Relaxed structures from a DFT study of the Al adatom on Al/Ni-terminated CsCl-type NiAl(211)

They can include metastable forms and reference structures, such as a clean host or a free molecule. Learned potentials proposed many of the starting structures, and made any amorphous part.

The clean face (8 Al and 8 Ni atoms), relaxed in r2SCAN with the first 6 atoms held:
16
Lattice="4.05 0 0 0 4.9602 0 0 0 23" pbc="T T F"
Al 2.025 0.827 6.5
Ni 2.025 3.307 6.5
Ni 0 0 7.669
Al 0 2.48 7.669
Ni 2.025 1.653 8.838
Al 2.025 4.133 8.838
Al 0 0.802 9.98
Ni 0 3.272 9.988
Ni 2.025 0.036 11.192
Al 2.025 2.498 11.19
Ni 0 1.641 12.306
Al 0 4.12 12.283
Ni 2.025 3.347 13.524
Al 2.025 0.844 13.625
Ni 0 4.897 14.464
Al 0 2.466 14.612

A slab (48 Al and 48 Ni atoms), relaxed in r2SCAN with the first 36 atoms held:
96
Lattice="12.1499 0 0 0 9.9204 0 0 0 23" pbc="T T F"
Al 2.025 0.827 6.5
Al 6.075 0.827 6.5
Al 10.125 0.827 6.5
Ni 2.025 3.307 6.5
Ni 6.075 3.307 6.5
Ni 10.125 3.307 6.5
Al 2.025 5.787 6.5
Al 6.075 5.787 6.5
Al 10.125 5.787 6.5
Ni 2.025 8.267 6.5
Ni 6.075 8.267 6.5
Ni 10.125 8.267 6.5
Ni 0 0 7.669
Ni 4.05 0 7.669
Ni 8.1 0 7.669
Al 0 2.48 7.669
Al 4.05 2.48 7.669
Al 8.1 2.48 7.669
Ni 0 4.96 7.669
Ni 4.05 4.96 7.669
Ni 8.1 4.96 7.669
Al 0 7.44 7.669
Al 4.05 7.44 7.669
Al 8.1 7.44 7.669
Ni 2.025 1.653 8.838
Ni 6.075 1.653 8.838
Ni 10.125 1.653 8.838
Al 2.025 4.133 8.838
Al 6.075 4.133 8.838
Al 10.125 4.133 8.838
Ni 2.025 6.614 8.838
Ni 6.075 6.614 8.838
Ni 10.125 6.614 8.838
Al 2.025 9.094 8.838
Al 6.075 9.094 8.838
Al 10.125 9.094 8.838
Al 0 0.801 9.98
Al 4.05 0.801 9.98
Al 8.1 0.801 9.98
Ni 0 3.272 9.987
Ni 4.05 3.272 9.987
Ni 8.1 3.272 9.987
Al 0 5.761 9.98
Al 4.05 5.761 9.98
Al 8.1 5.761 9.98
Ni 0 8.232 9.987
Ni 4.05 8.232 9.987
Ni 8.1 8.232 9.987
Ni 2.025 0.033 11.19
Ni 6.075 0.033 11.19
Ni 10.125 0.033 11.19
Al 2.025 2.494 11.188
Al 6.075 2.494 11.188
Al 10.125 2.494 11.188
Ni 2.025 4.993 11.19
Ni 6.075 4.993 11.19
Ni 10.125 4.993 11.19
Al 2.025 7.455 11.188
Al 6.075 7.455 11.188
Al 10.125 7.455 11.188
Ni 0 1.638 12.304
Ni 4.05 1.638 12.304
Ni 8.1 1.638 12.304
Al 0 4.116 12.28
Al 4.05 4.116 12.28
Al 8.1 4.116 12.28
Ni 0 6.599 12.304
Ni 4.05 6.599 12.304
Ni 8.1 6.599 12.304
Al 0 9.076 12.28
Al 4.05 9.076 12.28
Al 8.1 9.076 12.28
Ni 2.025 3.342 13.522
Ni 6.075 3.342 13.522
Ni 10.125 3.342 13.522
Ni 2.025 8.303 13.522
Ni 6.075 8.303 13.522
Ni 10.125 8.303 13.522
Al 2.025 0.84 13.622
Al 6.075 0.84 13.622
Al 10.125 0.84 13.622
Al 2.025 5.8 13.622
Al 6.075 5.8 13.622
Al 10.125 5.8 13.622
Ni 0 4.895 14.461
Ni 4.05 4.895 14.461
Ni 8.1 4.895 14.461
Ni 0 9.855 14.461
Ni 4.05 9.855 14.461
Ni 8.1 9.855 14.461
Al 0 2.464 14.61
Al 4.05 2.464 14.61
Al 8.1 2.464 14.61
Al 0 7.424 14.61
Al 4.05 7.424 14.61
Al 8.1 7.424 14.61

A slab (49 Al and 48 Ni atoms), relaxed in r2SCAN with the first 36 atoms held:
97
Lattice="12.1499 0 0 0 9.9204 0 0 0 23" pbc="T T F"
Al 2.025 0.827 6.5
Al 6.075 0.827 6.5
Al 10.125 0.827 6.5
Ni 2.025 3.307 6.5
Ni 6.075 3.307 6.5
Ni 10.125 3.307 6.5
Al 2.025 5.787 6.5
Al 6.075 5.787 6.5
Al 10.125 5.787 6.5
Ni 2.025 8.267 6.5
Ni 6.075 8.267 6.5
Ni 10.125 8.267 6.5
Ni 0 0 7.669
Ni 4.05 0 7.669
Ni 8.1 0 7.669
Al 0 2.48 7.669
Al 4.05 2.48 7.669
Al 8.1 2.48 7.669
Ni 0 4.96 7.669
Ni 4.05 4.96 7.669
Ni 8.1 4.96 7.669
Al 0 7.44 7.669
Al 4.05 7.44 7.669
Al 8.1 7.44 7.669
Ni 2.025 1.653 8.838
Ni 6.075 1.653 8.838
Ni 10.125 1.653 8.838
Al 2.025 4.133 8.838
Al 6.075 4.133 8.838
Al 10.125 4.133 8.838
Ni 2.025 6.614 8.838
Ni 6.075 6.614 8.838
Ni 10.125 6.614 8.838
Al 2.025 9.094 8.838
Al 6.075 9.094 8.838
Al 10.125 9.094 8.838
Al 4.053 0.802 9.989
Al 8.1 0.799 9.986
Al 12.147 0.802 9.989
Ni 4.057 3.275 9.991
Ni 8.1 3.269 9.981
Ni 12.143 3.275 9.991
Al 4.053 5.767 9.983
Al 8.1 5.762 9.979
Al 12.147 5.767 9.983
Ni 4.057 8.236 9.991
Ni 8.1 8.234 9.991
Ni 12.143 8.236 9.991
Ni 2.025 4.975 11.146
Ni 2.025 0.022 11.195
Ni 6.076 0.028 11.201
Ni 10.124 0.028 11.201
Al 2.025 2.474 11.152
Al 6.077 2.488 11.19
Al 10.123 2.488 11.19
Ni 6.08 4.989 11.181
Ni 10.12 4.989 11.181
Al 2.025 7.451 11.174
Al 6.08 7.453 11.193
Al 10.12 7.453 11.193
Ni 0.001 1.648 12.332
Ni 4.05 1.648 12.332
Ni 8.1 1.632 12.313
Al 4.056 4.122 12.291
Al 8.1 4.11 12.276
Al 12.144 4.122 12.291
Ni 4.068 6.602 12.319
Ni 8.1 6.59 12.309
Ni 12.132 6.603 12.32
Al 4.053 9.076 12.293
Al 8.1 9.068 12.295
Al 12.147 9.076 12.293
Ni 2.025 3.307 13.416
Ni 6.07 3.337 13.512
Ni 10.13 3.337 13.512
Al 2.025 5.832 13.491
Ni 2.025 8.308 13.498
Ni 6.062 8.287 13.539
Ni 10.138 8.287 13.539
Al 2.025 0.839 13.632
Al 6.067 0.833 13.643
Al 10.133 0.833 13.643
Al 6.067 5.79 13.632
Al 10.133 5.79 13.631
Ni 0.049 4.893 14.522
Ni 4.001 4.893 14.522
Ni 8.1 4.89 14.453
Ni 0.011 9.841 14.481
Ni 4.039 9.841 14.481
Ni 8.1 9.849 14.47
Al 8.1 2.467 14.612
Al 8.1 7.414 14.612
Al 4.053 2.471 14.669
Al 12.147 2.471 14.67
Al 0.039 7.388 14.658
Al 4.011 7.388 14.658
Al 2.025 4.31 15.684
